Relaxed crystal structures

IrSe2 (Pnma), relaxed in r2SCAN:
{"group": "Pnma", "cell": {"a": 21.147, "b": 3.762, "c": 5.98}, "sites": [["Ir", "4c", 0.0764, 0.25, 0.0692], ["Ir", "4c", 0.3048, 0.25, 0.057], ["Se", "4c", 0.1223, 0.25, 0.4501], ["Se", "4c", 0.2617, 0.25, 0.6814], ["Se", "4c", 0.3614, 0.25, 0.4264], ["Se", "4c", 0.491, 0.25, 0.7236]]}

PbLaCuS3 (Pnma), relaxed in r2SCAN:
{"group": "Pnma", "cell": {"a": 8.101, "b": 4.142, "c": 15.981}, "sites": [["Pb", "4c", 0.0903, 0.25, 0.223], ["La", "4c", 0.2478, 0.25, 0.9595], ["Cu", "4c", 0.1262, 0.25, 0.6312], ["S", "4c", 0.0087, 0.25, 0.4011], ["S", "4c", 0.1818, 0.25, 0.7775], ["S", "4c", 0.3771, 0.25, 0.5631]]}

BaLaCuTe3 (Pnma), no spin, relaxed in r2SCAN:
{"group": "Pnma", "cell": {"a": 12.742, "b": 4.673, "c": 13.019}, "sites": [["Ba", "4c", 0.191, 0.25, -0.0001], ["La", "4c", 0.0183, 0.25, 0.6839], ["Cu", "4c", 0.2606, 0.25, 0.2934], ["Te", "4c", 0.1098, 0.25, 0.4387], ["Te", "4c", 0.277, 0.25, 0.7028], ["Te", "4c", 0.454, 0.25, 0.3566]]}

SrLaCuSe3 (Pnma), relaxed in r2SCAN:
{"group": "Pnma", "cell": {"a": 8.613, "b": 4.175, "c": 16.905}, "sites": [["Sr", "4c", 0.2372, 0.25, 0.0336], ["La", "4c", 0.4096, 0.25, 0.7865], ["Cu", "4c", 0.3766, 0.25, 0.3632], ["Se", "4c", 0.1153, 0.25, 0.421], ["Se", "4c", 0.318, 0.25, 0.2205], ["Se", "4c", 0.4884, 0.25, 0.6072]]}

SrLaCuSe3 (Pnma), relaxed in r2SCAN:
{"group": "Pnma", "cell": {"a": 8.542, "b": 4.278, "c": 16.582}, "sites": [["Sr", "4c", 0.0921, 0.25, 0.2145], ["La", "4c", 0.2585, 0.25, 0.9585], ["Cu", "4c", 0.124, 0.25, 0.6339], ["Se", "4c", 0.0065, 0.25, 0.4019], ["Se", "4c", 0.177, 0.25, 0.7803], ["Se", "4c", 0.3762, 0.25, 0.5639]]}

SrLaCuS3 (Pnma), relaxed in r2SCAN:
{"group": "Pnma", "cell": {"a": 8.197, "b": 4.11, "c": 15.897}, "sites": [["Sr", "4c", 0.09, 0.25, 0.2154], ["La", "4c", 0.2558, 0.25, 0.958], ["Cu", "4c", 0.123, 0.25, 0.6337], ["S", "4c", 0.0052, 0.25, 0.4019], ["S", "4c", 0.1777, 0.25, 0.7791], ["S", "4c", 0.3743, 0.25, 0.5647]]}
